Relaxed structures from a DFT study of these cases:
- the reaction Hf(MeCp)2Me(OMe) → Hf(MeCp)2(OMe)* + Me* (Hf(MeCp)2Me(OMe) = methoxo(methyl)bis(methylcyclopentadienyl)hafnium) on bare Ru(0001)
- the reaction Hf(MeCp)2Me(OMe) → C14H19HfO* + H* (by C-H scission; Hf(MeCp)2Me(OMe) = methoxo(methyl)bis(methylcyclopentadienyl)hafnium) on bare Ru(0001)
- methoxo(methyl)bis(methylcyclopentadienyl)hafnium adsorbed on bare Ru(0001)

They can include metastable forms and reference structures, such as a clean host or a free molecule. Learned potentials proposed many of the starting structures, and made any amorphous part.

A slab (C14H20HfORu64), relaxed in r2SCAN+rVV10 with the first 32 atoms held:
100
Lattice="10.788 0 0 -5.394 9.3427 0 0 0 30" pbc="T T F"
Ru 0 1.557 6
Ru 2.697 1.557 6
Ru 5.394 1.557 6
Ru 8.091 1.557 6
Ru -1.348 3.893 6
Ru 1.348 3.893 6
Ru 4.045 3.893 6
Ru 6.743 3.893 6
Ru -2.697 6.228 6
Ru 0 6.228 6
Ru 2.697 6.228 6
Ru 5.394 6.228 6
Ru -4.045 8.564 6
Ru -1.348 8.564 6
Ru 1.348 8.564 6
Ru 4.045 8.564 6
Ru 1.348 0.779 8.126
Ru 4.045 0.779 8.126
Ru 6.743 0.779 8.126
Ru 9.44 0.779 8.126
Ru 0 3.114 8.126
Ru 2.697 3.114 8.126
Ru 5.394 3.114 8.126
Ru 8.091 3.114 8.126
Ru -1.348 5.45 8.126
Ru 1.348 5.45 8.126
Ru 4.045 5.45 8.126
Ru 6.743 5.45 8.126
Ru -2.697 7.786 8.126
Ru 0 7.786 8.126
Ru 2.697 7.786 8.126
Ru 5.394 7.786 8.126
Ru 5.392 1.547 10.241
Ru 2.693 1.556 10.25
Ru 8.094 1.556 10.24
Ru 4.037 3.899 10.243
Ru 6.745 3.899 10.24
Ru 5.392 6.229 10.242
Ru -4.043 8.569 10.249
Ru -1.352 8.575 10.248
Ru 1.346 8.573 10.249
Ru 4.039 8.57 10.244
Ru -0.002 1.555 10.26
Ru -1.348 3.898 10.261
Ru 1.344 3.896 10.264
Ru -2.703 6.234 10.26
Ru -0.002 6.232 10.261
Ru 2.698 6.233 10.26
Ru 1.312 0.772 12.3
Ru 9.469 0.766 12.299
Ru -0.005 3.114 12.309
Ru 2.651 3.126 12.292
Ru 5.382 3.133 12.285
Ru 8.132 3.13 12.286
Ru -1.357 5.448 12.301
Ru 1.35 5.454 12.305
Ru 4.034 5.482 12.295
Ru 6.748 5.481 12.295
Ru -2.718 7.774 12.298
Ru 0.004 7.758 12.284
Ru 2.712 7.774 12.296
Ru 5.388 7.781 12.308
Ru 4.029 0.785 12.428
Ru 6.74 0.77 12.403
C 6.56 1.846 14.385
C 5.35 2.726 14.396
C 6.115 0.458 14.503
C 4.193 1.813 14.494
C 4.637 0.446 14.59
H 7.569 2.192 14.598
H 3.22 2.147 14.832
H 5.338 3.755 14.763
H 1.32 9.011 14.938
H -1.186 7.71 14.967
H -2.58 8.781 15.126
C -1.506 8.7 15.307
H -1.228 2.523 15.435
H 7.741 4.492 15.397
C 7.526 4.118 16.393
H -1.326 8.762 16.387
C 9.412 2.326 16.5
H 9.322 1.245 16.635
Hf 5.903 2.188 16.701
H -0.462 2.642 17.011
C 8.229 3.066 17.04
H 3.438 3.583 16.994
H 5.783 5.349 17.022
H 3.176 1.847 17.199
C 6.501 4.575 17.249
H 1.451 7.928 17.232
C 3.856 2.672 17.439
O 6.065 0.465 17.494
C 1.191 8.632 18.031
C 7.625 2.888 18.312
C 6.559 3.812 18.44
H 3.829 2.803 18.525
H 2.092 8.836 18.62
H 0.451 8.156 18.68
H 7.92 2.155 19.049
H 5.901 3.912 19.289

A slab (C14H20HfORu64), relaxed in r2SCAN+rVV10 with the first 32 atoms held:
100
Lattice="10.788 0 0 -5.394 9.3427 0 0 0 30" pbc="T T F"
Ru 0 1.557 6
Ru 2.697 1.557 6
Ru 5.394 1.557 6
Ru 8.091 1.557 6
Ru -1.348 3.893 6
Ru 1.348 3.893 6
Ru 4.045 3.893 6
Ru 6.743 3.893 6
Ru -2.697 6.228 6
Ru 0 6.228 6
Ru 2.697 6.228 6
Ru 5.394 6.228 6
Ru -4.045 8.564 6
Ru -1.348 8.564 6
Ru 1.348 8.564 6
Ru 4.045 8.564 6
Ru 1.348 0.779 8.126
Ru 4.045 0.779 8.126
Ru 6.743 0.779 8.126
Ru 9.44 0.779 8.126
Ru 0 3.114 8.126
Ru 2.697 3.114 8.126
Ru 5.394 3.114 8.126
Ru 8.091 3.114 8.126
Ru -1.348 5.45 8.126
Ru 1.348 5.45 8.126
Ru 4.045 5.45 8.126
Ru 6.743 5.45 8.126
Ru -2.697 7.786 8.126
Ru 0 7.786 8.126
Ru 2.697 7.786 8.126
Ru 5.394 7.786 8.126
Ru 5.392 1.548 10.248
Ru 2.695 1.56 10.237
Ru 1.346 3.899 10.238
Ru 4.039 3.887 10.227
Ru 6.752 3.905 10.234
Ru -1.354 8.563 10.245
Ru -0.003 1.561 10.25
Ru 8.085 1.556 10.252
Ru -1.362 3.902 10.252
Ru -2.702 6.235 10.279
Ru -0.01 6.226 10.259
Ru 2.685 6.228 10.259
Ru 5.406 6.238 10.259
Ru -4.05 8.55 10.269
Ru 1.352 8.566 10.259
Ru 4.047 8.565 10.251
Ru 1.32 0.814 12.275
Ru 4.054 0.792 12.28
Ru 6.753 0.763 12.293
Ru 9.429 0.79 12.297
Ru 0.018 3.087 12.286
Ru 2.644 3.111 12.285
Ru 5.412 3.114 12.294
Ru 8.105 3.071 12.29
Ru 1.358 5.446 12.293
Ru 4.012 5.438 12.299
Ru 0.043 7.795 12.285
Ru 2.68 7.799 12.292
Ru 5.387 7.815 12.324
Ru -1.363 5.439 12.383
Ru -2.688 7.851 12.389
Ru 6.66 5.459 12.463
C 5.478 4.593 14.017
H -0.59 4.735 14.035
H 5.337 3.421 14.105
H 4.419 4.991 14.178
H 4.277 0.469 14.437
O -2.347 8.152 14.504
H 4.109 7.398 14.697
H 7.993 3.391 14.839
C -1.342 5.093 14.804
H 0.094 7.644 14.845
H 0.456 0.04 15.02
C 3.431 0.05 15.03
H 2.606 0.771 15.025
Hf -3.476 6.56 15.026
H 5.846 4.665 15.058
C -2.376 4.263 15.331
C 4.881 7.439 15.458
H 1.087 6.452 15.645
C 0.144 7 15.734
C 5.785 8.506 15.651
C -0.993 6.047 15.802
H 3.504 5.087 16.018
H -1.576 9.268 16.049
C 5.075 6.486 16.497
C -2.732 4.756 16.593
H 0.194 7.635 16.62
C 4.183 5.333 16.835
C -4.22 8.208 16.788
C -1.881 5.872 16.875
H 4.741 4.429 17.095
H -3.439 8.822 17.208
H 7.314 4.336 17.254
C 6.121 6.973 17.308
H 3.567 5.59 17.701
H -1.871 6.448 17.79
H 6.493 6.489 18.199

A slab (C14H20HfORu64), relaxed in r2SCAN+rVV10 with the first 32 atoms held:
100
Lattice="10.788 0 0 -5.394 9.3427 0 0 0 30" pbc="T T F"
Ru 0 1.557 6
Ru 2.697 1.557 6
Ru 5.394 1.557 6
Ru 8.091 1.557 6
Ru -1.348 3.893 6
Ru 1.348 3.893 6
Ru 4.045 3.893 6
Ru 6.743 3.893 6
Ru -2.697 6.228 6
Ru 0 6.228 6
Ru 2.697 6.228 6
Ru 5.394 6.228 6
Ru -4.045 8.564 6
Ru -1.348 8.564 6
Ru 1.348 8.564 6
Ru 4.045 8.564 6
Ru 1.348 0.779 8.126
Ru 4.045 0.779 8.126
Ru 6.743 0.779 8.126
Ru 9.44 0.779 8.126
Ru 0 3.114 8.126
Ru 2.697 3.114 8.126
Ru 5.394 3.114 8.126
Ru 8.091 3.114 8.126
Ru -1.348 5.45 8.126
Ru 1.348 5.45 8.126
Ru 4.045 5.45 8.126
Ru 6.743 5.45 8.126
Ru -2.697 7.786 8.126
Ru 0 7.786 8.126
Ru 2.697 7.786 8.126
Ru 5.394 7.786 8.126
Ru 5.388 1.551 10.237
Ru 8.097 1.559 10.243
Ru 4.041 3.894 10.246
Ru 6.748 3.9 10.24
Ru 5.393 6.228 10.242
Ru -1.355 8.573 10.249
Ru 4.041 8.569 10.244
Ru -0.002 1.554 10.26
Ru 2.697 1.551 10.254
Ru -1.349 3.897 10.263
Ru 1.346 3.894 10.263
Ru -2.703 6.233 10.259
Ru -0.004 6.228 10.261
Ru 2.698 6.233 10.259
Ru -4.042 8.568 10.251
Ru 1.344 8.569 10.253
Ru 1.32 0.772 12.303
Ru 6.741 0.757 12.343
Ru 9.475 0.766 12.299
Ru -0.008 3.111 12.308
Ru 2.653 3.128 12.29
Ru 5.368 3.138 12.298
Ru 8.131 3.138 12.299
Ru -1.362 5.444 12.303
Ru 1.352 5.454 12.304
Ru 4.032 5.479 12.294
Ru 6.747 5.49 12.296
Ru -2.722 7.776 12.298
Ru -0.003 7.752 12.286
Ru 2.711 7.771 12.295
Ru 5.386 7.782 12.309
Ru 4.038 0.78 12.439
C 6.517 2.12 14.281
C 5.2 2.795 14.42
C 6.304 0.676 14.477
H 7.471 2.618 14.47
C 4.852 0.448 14.622
C 4.198 1.723 14.561
H 5.053 3.814 14.771
H 7.049 0.002 14.883
H 3.198 1.904 14.932
H -0.632 7.653 14.913
H -2.18 8.482 15.098
C -1.108 8.567 15.286
H 7.004 5.005 15.546
H -1.849 3.223 16.065
H -0.945 8.611 16.369
C 7.104 4.433 16.462
Hf 5.984 2.155 16.662
C 8.123 3.479 16.729
H 1.579 7.952 16.779
H 3.39 3.277 17.09
H 3.347 1.531 17.343
O 6.365 0.459 17.447
C 3.943 2.434 17.519
C 6.251 4.476 17.58
H 5.36 5.077 17.68
C 1.44 8.514 17.711
H 9.325 1.33 18.029
C 7.926 2.957 18.03
H 2.398 8.549 18.24
H 0.719 7.973 18.332
C 6.749 3.556 18.543
H 3.98 2.59 18.602
C 8.809 1.983 18.735
H -1.215 2.512 19.311
H 8.24 1.362 19.428
H 6.309 3.347 19.507

A slab (C14H20HfORu64), relaxed in r2SCAN+rVV10 with the first 32 atoms held:
100
Lattice="10.788 0 0 -5.394 9.3427 0 0 0 30" pbc="T T F"
Ru 0 1.557 6
Ru 2.697 1.557 6
Ru 5.394 1.557 6
Ru 8.091 1.557 6
Ru -1.348 3.893 6
Ru 1.348 3.893 6
Ru 4.045 3.893 6
Ru 6.743 3.893 6
Ru -2.697 6.228 6
Ru 0 6.228 6
Ru 2.697 6.228 6
Ru 5.394 6.228 6
Ru -4.045 8.564 6
Ru -1.348 8.564 6
Ru 1.348 8.564 6
Ru 4.045 8.564 6
Ru 1.348 0.779 8.126
Ru 4.045 0.779 8.126
Ru 6.743 0.779 8.126
Ru 9.44 0.779 8.126
Ru 0 3.114 8.126
Ru 2.697 3.114 8.126
Ru 5.394 3.114 8.126
Ru 8.091 3.114 8.126
Ru -1.348 5.45 8.126
Ru 1.348 5.45 8.126
Ru 4.045 5.45 8.126
Ru 6.743 5.45 8.126
Ru -2.697 7.786 8.126
Ru 0 7.786 8.126
Ru 2.697 7.786 8.126
Ru 5.394 7.786 8.126
Ru 5.384 1.543 10.232
Ru 4.044 3.904 10.229
Ru 6.751 3.904 10.241
Ru -2.7 6.235 10.242
Ru 2.694 6.225 10.233
Ru 5.389 6.229 10.244
Ru 4.043 8.569 10.238
Ru 2.692 1.537 10.285
Ru 0.001 1.554 10.253
Ru 8.09 1.56 10.25
Ru -1.344 3.892 10.256
Ru 1.343 3.9 10.257
Ru -0.001 6.24 10.262
Ru -4.031 8.577 10.284
Ru -1.359 8.571 10.267
Ru 1.335 8.571 10.255
Ru 6.779 0.772 12.289
Ru 9.381 0.787 12.283
Ru -0.03 3.146 12.294
Ru 5.41 3.11 12.281
Ru 8.113 3.123 12.281
Ru 2.704 3.153 12.304
Ru -1.328 5.419 12.282
Ru 6.731 5.437 12.272
Ru 1.339 5.468 12.3
Ru 4.024 5.493 12.28
Ru 0.012 7.798 12.327
Ru 2.698 7.777 12.277
Ru 5.351 7.773 12.283
Ru 1.309 0.78 12.403
Ru -2.716 7.734 12.385
Ru 4.037 0.838 12.491
C 4.171 2.339 14.013
H 0.329 1.289 14.108
H 5.137 3.012 14.095
H 3.33 3.113 14.128
H 1.059 8.119 14.428
O -2.863 7.366 14.506
H 5.446 7.453 14.452
H 6.749 5.672 14.616
H 6.843 1.58 14.777
C 0.994 0.906 14.926
H -2.313 5.419 14.951
H 4.235 2.032 15.077
C -3.144 6.122 15.089
H 4.154 8.424 15.15
Hf -2.093 9.141 15.054
C 0.384 8.318 15.26
C 5.145 8.014 15.361
H 2.044 2.789 15.479
H -0.572 6.354 15.558
C 1.791 1.774 15.733
C -4.69 9.09 15.707
C 6.645 1.357 15.833
C -0.43 7.366 15.903
C 5.739 0.187 16.008
H -3.354 6.249 16.159
H 5.057 7.272 16.157
H 7.617 1.14 16.286
H 6.251 2.258 16.308
C 2.085 1.117 16.929
C -3.958 9.192 16.899
C -1.037 7.985 17.013
C -0.543 9.319 17.081
H -1.709 7.52 17.717
H -3.96 8.461 17.695
H 2.642 1.527 17.755
H 4.655 0.688 17.867

A slab (C14H20HfORu64), relaxed in r2SCAN+rVV10 with the first 32 atoms held:
100
Lattice="10.788 0 0 -5.394 9.3427 0 0 0 30" pbc="T T F"
Ru 0 1.557 6
Ru 2.697 1.557 6
Ru 5.394 1.557 6
Ru 8.091 1.557 6
Ru -1.348 3.893 6
Ru 1.348 3.893 6
Ru 4.045 3.893 6
Ru 6.743 3.893 6
Ru -2.697 6.228 6
Ru 0 6.228 6
Ru 2.697 6.228 6
Ru 5.394 6.228 6
Ru -4.045 8.564 6
Ru -1.348 8.564 6
Ru 1.348 8.564 6
Ru 4.045 8.564 6
Ru 1.348 0.779 8.126
Ru 4.045 0.779 8.126
Ru 6.743 0.779 8.126
Ru 9.44 0.779 8.126
Ru 0 3.114 8.126
Ru 2.697 3.114 8.126
Ru 5.394 3.114 8.126
Ru 8.091 3.114 8.126
Ru -1.348 5.45 8.126
Ru 1.348 5.45 8.126
Ru 4.045 5.45 8.126
Ru 6.743 5.45 8.126
Ru -2.697 7.786 8.126
Ru 0 7.786 8.126
Ru 2.697 7.786 8.126
Ru 5.394 7.786 8.126
Ru 2.701 1.56 10.236
Ru 5.383 1.553 10.249
Ru 1.343 3.896 10.244
Ru 4.04 3.899 10.237
Ru 6.739 3.91 10.235
Ru 5.407 6.226 10.237
Ru 1.351 8.554 10.238
Ru 8.091 1.549 10.252
Ru -0.005 1.566 10.258
Ru -1.35 3.903 10.262
Ru -2.704 6.225 10.299
Ru -0.007 6.23 10.261
Ru 2.698 6.229 10.252
Ru -4.046 8.561 10.261
Ru -1.349 8.567 10.253
Ru 4.037 8.572 10.253
Ru 1.322 0.823 12.279
Ru 4.02 0.8 12.275
Ru 6.741 0.802 12.309
Ru 9.468 0.774 12.298
Ru 0.021 3.086 12.288
Ru 2.674 3.124 12.291
Ru 5.402 3.108 12.315
Ru 8.053 3.087 12.314
Ru 4.037 5.447 12.286
Ru 1.404 5.457 12.288
Ru 0.032 7.802 12.296
Ru 2.698 7.779 12.281
Ru 5.374 7.791 12.304
Ru -1.338 5.463 12.391
Ru 6.742 5.46 12.366
Ru -2.709 7.851 12.382
C 6.628 2.211 14.015
H -0.203 4.987 13.989
H 5.703 2.737 14.364
H -0.28 8.172 14.418
H 6.587 1.189 14.458
H 7.475 2.73 14.482
O -2.732 8.108 14.528
H 4.729 7.895 14.64
H 3.595 0.596 14.713
H 4.358 5.213 14.668
C -0.936 5.304 14.789
H 1.848 0.599 15.033
Hf -3.315 6.231 14.977
H 1.123 7.333 15.114
C 2.771 0.014 15.16
H -1.828 3.318 15.233
C 0.089 7.626 15.315
C 4.972 5.788 15.356
C 5.159 7.192 15.352
C -1.68 4.338 15.543
C -0.748 6.445 15.621
H 0.081 8.354 16.129
H -2.413 9.22 16.228
H 4.688 3.322 16.493
C 5.614 5.246 16.494
C 5.922 7.527 16.492
H 6.431 3.236 16.688
C -2.023 4.911 16.766
C -1.485 6.231 16.797
H -4.569 8.521 16.787
C 5.545 3.82 16.949
C 6.197 6.336 17.194
H 8.212 4.433 17.559
H -1.565 6.93 17.619
H 5.425 3.772 18.033
H 6.737 6.265 18.127

A slab (C14H20HfORu64), relaxed in r2SCAN+rVV10 with the first 32 atoms held:
100
Lattice="10.788 0 0 -5.394 9.3427 0 0 0 30" pbc="T T F"
Ru 0 1.557 6
Ru 2.697 1.557 6
Ru 5.394 1.557 6
Ru 8.091 1.557 6
Ru -1.348 3.893 6
Ru 1.348 3.893 6
Ru 4.045 3.893 6
Ru 6.743 3.893 6
Ru -2.697 6.228 6
Ru 0 6.228 6
Ru 2.697 6.228 6
Ru 5.394 6.228 6
Ru -4.045 8.564 6
Ru -1.348 8.564 6
Ru 1.348 8.564 6
Ru 4.045 8.564 6
Ru 1.348 0.779 8.126
Ru 4.045 0.779 8.126
Ru 6.743 0.779 8.126
Ru 9.44 0.779 8.126
Ru 0 3.114 8.126
Ru 2.697 3.114 8.126
Ru 5.394 3.114 8.126
Ru 8.091 3.114 8.126
Ru -1.348 5.45 8.126
Ru 1.348 5.45 8.126
Ru 4.045 5.45 8.126
Ru 6.743 5.45 8.126
Ru -2.697 7.786 8.126
Ru 0 7.786 8.126
Ru 2.697 7.786 8.126
Ru 5.394 7.786 8.126
Ru 0 1.556 10.249
Ru 4.044 3.887 10.227
Ru 2.682 6.237 10.238
Ru 5.401 6.233 10.231
Ru 2.699 1.561 10.25
Ru 5.391 1.56 10.261
Ru 8.091 1.561 10.256
Ru -1.352 3.892 10.255
Ru 1.352 3.891 10.253
Ru 6.741 3.891 10.26
Ru -2.699 6.229 10.259
Ru -0.003 6.223 10.258
Ru -4.047 8.56 10.251
Ru -1.354 8.568 10.256
Ru 1.353 8.57 10.26
Ru 4.049 8.562 10.253
Ru 4.028 0.745 12.297
Ru 6.747 0.747 12.295
Ru 1.35 0.779 12.304
Ru 9.448 0.769 12.302
Ru 0.011 3.114 12.304
Ru 2.663 3.098 12.293
Ru 8.128 3.103 12.29
Ru 1.326 5.449 12.295
Ru -1.319 5.458 12.297
Ru 4.032 5.457 12.286
Ru -2.674 7.811 12.298
Ru 0.002 7.784 12.302
Ru 2.688 7.804 12.294
Ru 5.389 7.823 12.295
Ru 5.411 3.085 12.422
Ru 6.777 5.448 12.417
C 4.608 3.744 14.426
C 4.446 5.22 14.387
C 5.824 5.778 14.415
C 6.775 4.681 14.51
C 6.022 3.397 14.556
H 3.798 3.074 14.688
H 6.033 6.792 14.734
H 3.59 5.734 14.828
H 7.575 1.939 14.89
H 7.759 4.776 14.95
H 5.938 1.293 15.018
C 6.562 2.163 15.24
H 6.614 2.279 16.331
H 2.087 4.111 16.252
H 4.238 7.478 16.497
H 3.686 1.986 16.679
Hf 5.163 4.783 16.692
H 5.97 7.446 16.826
C 2.801 4.001 17.058
C 5.013 6.981 17.092
C 3.648 2.886 17.276
H 8.653 3.511 17.508
O 6.889 4.556 17.473
C 3.072 4.949 18.07
H 4.824 7.232 18.138
C 7.965 4.032 18.183
H 2.607 5.918 18.17
C 4.424 3.148 18.428
H -2.271 4.837 18.679
H 5.178 2.496 18.846
H 7.628 3.321 18.947
C 4.078 4.427 18.925
C 4.642 5.078 20.145
H 4.572 6.164 20.087
H 5.691 4.815 20.286
H 4.096 4.758 21.036

A slab (C14H20HfORu64), relaxed in r2SCAN+rVV10 with the first 32 atoms held:
100
Lattice="10.788 0 0 -5.394 9.3427 0 0 0 30" pbc="T T F"
Ru 0 1.557 6
Ru 2.697 1.557 6
Ru 5.394 1.557 6
Ru 8.091 1.557 6
Ru -1.348 3.893 6
Ru 1.348 3.893 6
Ru 4.045 3.893 6
Ru 6.743 3.893 6
Ru -2.697 6.228 6
Ru 0 6.228 6
Ru 2.697 6.228 6
Ru 5.394 6.228 6
Ru -4.045 8.564 6
Ru -1.348 8.564 6
Ru 1.348 8.564 6
Ru 4.045 8.564 6
Ru 1.348 0.779 8.126
Ru 4.045 0.779 8.126
Ru 6.743 0.779 8.126
Ru 9.44 0.779 8.126
Ru 0 3.114 8.126
Ru 2.697 3.114 8.126
Ru 5.394 3.114 8.126
Ru 8.091 3.114 8.126
Ru -1.348 5.45 8.126
Ru 1.348 5.45 8.126
Ru 4.045 5.45 8.126
Ru 6.743 5.45 8.126
Ru -2.697 7.786 8.126
Ru 0 7.786 8.126
Ru 2.697 7.786 8.126
Ru 5.394 7.786 8.126
Ru 2.699 1.561 10.248
Ru 5.388 1.554 10.249
Ru 8.079 1.557 10.249
Ru -1.361 3.9 10.249
Ru 1.35 3.9 10.246
Ru 4.048 3.888 10.242
Ru 6.746 3.894 10.238
Ru 2.683 6.23 10.248
Ru 5.395 6.242 10.25
Ru 4.042 8.563 10.246
Ru -0.003 1.561 10.253
Ru -2.688 6.24 10.253
Ru -0.008 6.225 10.259
Ru -4.049 8.552 10.26
Ru -1.357 8.563 10.254
Ru 1.347 8.566 10.26
Ru 1.312 0.787 12.294
Ru 4.066 0.791 12.294
Ru 6.741 0.766 12.298
Ru 9.421 0.78 12.292
Ru -0.002 3.099 12.3
Ru 2.679 3.119 12.319
Ru 8.098 3.06 12.283
Ru 5.407 3.157 12.334
Ru 4.041 5.42 12.315
Ru 1.36 5.467 12.294
Ru 6.678 5.463 12.348
Ru 0.034 7.792 12.291
Ru 2.675 7.799 12.293
Ru 5.371 7.826 12.308
Ru -1.362 5.434 12.358
Ru -2.701 7.828 12.373
H 1.343 2.334 13.405
C 5.572 4.767 13.939
H -0.761 4.695 14.071
H 4.578 5.208 14.243
H 5.624 3.762 14.432
O -2.603 7.969 14.488
H 4.066 0.251 14.551
H 7.867 3.241 14.808
H 3.952 7.333 14.757
C -1.516 4.984 14.854
H -0.12 7.519 14.945
H 2.39 0.582 15.069
Hf 7.058 6.339 15.137
C -2.204 9.176 15.089
H -5.057 9.236 15.239
C 8.262 4.104 15.336
C 4.69 7.313 15.551
H 3.363 4.874 15.819
H 0.864 6.358 15.802
C -0.09 6.893 15.845
C 5.621 8.332 15.822
C -1.21 5.918 15.882
H -1.885 9.002 16.122
C 4.843 6.278 16.517
C 7.883 4.536 16.614
C 3.954 5.092 16.711
H -0.08 7.54 16.723
C -2.095 5.67 16.944
C -4.401 7.932 16.941
H 4.518 4.192 16.967
H 7.142 4.071 17.246
C 5.889 6.676 17.373
H -3.611 8.495 17.412
H 3.252 5.284 17.527
H -2.111 6.212 17.878
H 6.235 6.122 18.232

A slab (C14H20HfORu64), relaxed in r2SCAN+rVV10 with the first 32 atoms held:
100
Lattice="10.788 0 0 -5.394 9.3427 0 0 0 30" pbc="T T F"
Ru 0 1.557 6
Ru 2.697 1.557 6
Ru 5.394 1.557 6
Ru 8.091 1.557 6
Ru -1.348 3.893 6
Ru 1.348 3.893 6
Ru 4.045 3.893 6
Ru 6.743 3.893 6
Ru -2.697 6.228 6
Ru 0 6.228 6
Ru 2.697 6.228 6
Ru 5.394 6.228 6
Ru -4.045 8.564 6
Ru -1.348 8.564 6
Ru 1.348 8.564 6
Ru 4.045 8.564 6
Ru 1.348 0.779 8.126
Ru 4.045 0.779 8.126
Ru 6.743 0.779 8.126
Ru 9.44 0.779 8.126
Ru 0 3.114 8.126
Ru 2.697 3.114 8.126
Ru 5.394 3.114 8.126
Ru 8.091 3.114 8.126
Ru -1.348 5.45 8.126
Ru 1.348 5.45 8.126
Ru 4.045 5.45 8.126
Ru 6.743 5.45 8.126
Ru -2.697 7.786 8.126
Ru 0 7.786 8.126
Ru 2.697 7.786 8.126
Ru 5.394 7.786 8.126
Ru 2.696 1.556 10.231
Ru 5.379 1.554 10.246
Ru 8.096 1.552 10.244
Ru 1.341 3.899 10.245
Ru 4.042 3.897 10.245
Ru 6.739 3.904 10.195
Ru 2.692 6.23 10.247
Ru -0.001 1.563 10.252
Ru -1.356 3.904 10.272
Ru -2.708 6.228 10.311
Ru -0.002 6.231 10.257
Ru 5.418 6.228 10.259
Ru -4.047 8.56 10.262
Ru -1.358 8.562 10.262
Ru 1.348 8.568 10.253
Ru 4.045 8.568 10.257
Ru 6.75 0.746 12.277
Ru 1.321 0.823 12.28
Ru 4.053 0.803 12.278
Ru 9.438 0.778 12.294
Ru 0.017 3.09 12.288
Ru 2.666 3.127 12.287
Ru 5.359 3.114 12.305
Ru 8.079 3.099 12.303
Ru 1.395 5.448 12.287
Ru 4.01 5.466 12.286
Ru 0.03 7.815 12.298
Ru 2.695 7.794 12.285
Ru 5.374 7.789 12.31
Ru -1.319 5.463 12.388
Ru -2.717 7.851 12.388
Ru 6.736 5.436 12.486
C 6.661 3.873 13.947
H 7.493 3.048 14.051
H 5.65 3.23 14.076
H -0.302 4.984 14.111
H -0.267 8.179 14.442
O -2.724 8.145 14.533
H 3.661 0.609 14.649
H 4.819 8.209 14.691
H 4.203 5.588 14.758
C -0.993 5.328 14.92
H 1.919 0.672 15.005
H 6.655 4.101 15.034
C 2.827 0.064 15.127
Hf -3.389 6.311 15.054
H 1.107 7.305 15.137
C 0.089 7.643 15.347
H 8.825 3.394 15.442
C 5.167 7.486 15.426
C 4.847 6.112 15.459
C -1.761 4.418 15.71
C -0.787 6.504 15.698
H 0.126 8.393 16.14
H -2.333 9.296 16.193
H 4.752 3.519 16.303
C 5.447 5.526 16.599
C 5.966 7.764 16.56
H -4.429 8.73 16.836
C -2.114 5.061 16.897
C -1.538 6.366 16.876
C 5.21 4.13 17.084
C 6.135 6.566 17.28
H 6.123 3.631 17.414
H 8.109 4.63 17.708
H -1.608 7.105 17.662
H 4.522 4.14 17.934
H 6.675 6.461 18.209
